Relaxed structures: MgTe/MgSe0.125Te0.875 on Hg0.5Mg0.5Te(110)

Each layer is strained to the substrate's lattice, and an alloy is one quasirandom cell.

Bulk MgTe, strained in its (110) plane (MgTe), relaxed in r2SCAN+rVV10:
{"group": "Imm2", "cell": {"a": 4.54, "b": 4.593, "c": 6.495}, "sites": [["Mg", "2a", 0, 0, 0.2508], ["Te", "2b", 0, 0.5, 0.4992]]}

Bulk MgSe0.125Te0.875, strained in its (110) plane (16 Mg, 2 Se and 14 Te atoms), relaxed in r2SCAN+rVV10:
32
Lattice="9.1853 0 0 0 12.99 0 0 0 8.8992" pbc="T T T"
Mg 4.589 0.008 1.128
Te 2.273 4.833 1.148
Mg 4.582 6.432 1.138
Mg 0.012 6.483 1.087
Te 2.268 11.428 1.123
Te 6.916 11.41 1.126
Mg 0.004 0.12 1.217
Te 6.911 4.854 1.154
Se 0.02 1.674 3.346
Te 0.023 8.105 3.349
Mg 2.298 9.741 3.338
Mg 6.888 9.693 3.349
Te 4.563 1.696 3.355
Mg 7.003 3.125 3.362
Te 4.57 8.095 3.373
Mg 2.172 3.232 3.471
Mg 9.183 0.099 5.43
Te 6.912 4.875 5.536
Mg 0.131 6.369 5.537
Te 6.913 11.421 5.538
Mg 4.592 0 5.559
Se 2.279 4.837 5.551
Mg 4.474 6.332 5.552
Te 2.27 11.427 5.553
Mg 2.29 3.317 7.688
Te 0.019 8.108 7.734
Te 0.017 1.666 7.762
Te 4.572 1.677 7.782
Mg 6.89 3.246 7.786
Te 4.581 8.085 7.767
Mg 2.296 9.744 7.787
Mg 6.9 9.729 7.763

A superlattice of the two layers (64 Mg, 4 Se and 60 Te atoms), relaxed in r2SCAN:
128
Lattice="9.1853 0 0 0 12.99 0 0 0 35.9588" pbc="T T T"
Mg 0.005 0.001 1.106
Mg 4.589 0.003 1.143
Te 2.298 4.884 1.111
Mg 4.589 6.5 1.149
Te 6.888 11.371 1.118
Te 6.888 4.891 1.172
Mg 0.004 6.49 1.166
Te 2.298 11.376 1.151
Te 0 1.627 3.39
Te 4.594 1.632 3.415
Mg 2.296 3.24 3.383
Mg 6.89 3.24 3.422
Te 4.594 8.138 3.416
Te 9.184 8.139 3.422
Mg 2.297 9.743 3.42
Mg 6.889 9.75 3.405
Mg 0.001 0.001 5.672
Te 2.296 4.876 5.661
Te 6.89 4.882 5.685
Mg 0.001 6.49 5.68
Mg 4.592 6.49 5.678
Te 2.296 11.381 5.685
Te 6.89 11.381 5.678
Mg 4.592 12.987 5.682
Te 0.001 1.634 7.946
Te 4.592 1.637 7.946
Mg 2.296 3.246 7.939
Mg 6.89 3.243 7.949
Te 0 8.13 7.946
Te 4.592 8.129 7.947
Mg 2.296 9.739 7.949
Mg 6.889 9.74 7.945
Mg 0 0.001 10.221
Te 2.296 4.879 10.214
Te 6.889 4.882 10.214
Mg 0 6.49 10.211
Mg 4.592 6.49 10.215
Te 2.295 11.38 10.214
Te 6.89 11.379 10.214
Mg 4.592 12.987 10.212
Te 0.001 1.632 12.5
Te 4.592 1.637 12.476
Mg 2.296 3.247 12.489
Mg 6.889 3.244 12.48
Te 0 8.131 12.474
Te 4.592 8.131 12.482
Mg 2.296 9.74 12.479
Mg 6.889 9.74 12.482
Te 6.887 4.891 14.739
Mg 0 6.495 14.74
Te 2.297 11.376 14.745
Mg 4.592 12.984 14.738
Te 2.298 4.886 14.762
Mg 4.592 6.504 14.758
Te 6.888 11.376 14.751
Mg 0 12.983 14.775
Te 4.593 1.633 16.997
Mg 2.293 3.235 17.026
Mg 6.891 3.237 16.992
Te 4.594 8.134 17.04
Te 9.183 8.142 16.999
Mg 2.294 9.752 17.021
Mg 6.891 9.763 17.037
Te 9.183 1.628 17.054
Mg 0.001 6.47 19.236
Mg 4.589 0.003 19.274
Te 2.276 4.836 19.322
Te 6.907 4.839 19.267
Mg 4.589 6.431 19.271
Te 2.269 11.422 19.27
Te 6.918 11.42 19.305
Mg 0.008 0.111 19.414
Se 0.024 1.675 21.529
Te 4.57 1.693 21.501
Mg 7.009 3.129 21.496
Te 0.018 8.088 21.507
Te 4.573 8.086 21.515
Mg 2.296 9.723 21.482
Mg 6.888 9.687 21.51
Mg 2.179 3.227 21.628
Mg 0 0.089 23.61
Se 2.277 4.84 23.707
Te 6.905 4.868 23.685
Mg 4.468 6.335 23.704
Mg 0.124 6.361 23.713
Te 2.271 11.414 23.701
Te 6.913 11.412 23.706
Mg 4.592 12.981 23.707
Mg 2.288 3.325 25.841
Te 0.023 1.664 25.931
Te 4.567 1.674 25.932
Mg 6.893 3.234 25.936
Te 0.015 8.098 25.914
Te 4.577 8.089 25.917
Mg 2.289 9.74 25.946
Mg 6.898 9.72 25.935
Mg 4.585 0.01 28.185
Te 2.279 4.841 28.199
Te 6.905 4.848 28.205
Mg 4.587 6.441 28.185
Mg 0.005 6.47 28.172
Te 2.272 11.419 28.187
Te 6.916 11.413 28.189
Mg 0.014 0.113 28.282
Se 0.024 1.672 30.401
Te 4.572 1.69 30.421
Mg 7.01 3.125 30.417
Te 0.017 8.096 30.434
Te 4.575 8.092 30.429
Mg 2.297 9.726 30.404
Mg 6.888 9.697 30.414
Mg 2.179 3.224 30.506
Mg 0.001 0.095 32.487
Se 2.275 4.833 32.589
Te 6.907 4.86 32.611
Mg 4.469 6.324 32.604
Mg 0.123 6.358 32.632
Te 2.27 11.419 32.62
Te 6.916 11.417 32.612
Mg 4.593 12.984 32.631
Mg 2.291 3.334 34.733
Te 0.026 1.67 34.802
Te 0.018 8.086 34.841
Te 4.576 8.084 34.805
Mg 6.896 9.696 34.822
Te 4.567 1.678 34.862
Mg 6.893 3.239 34.874
Mg 2.292 9.726 34.852
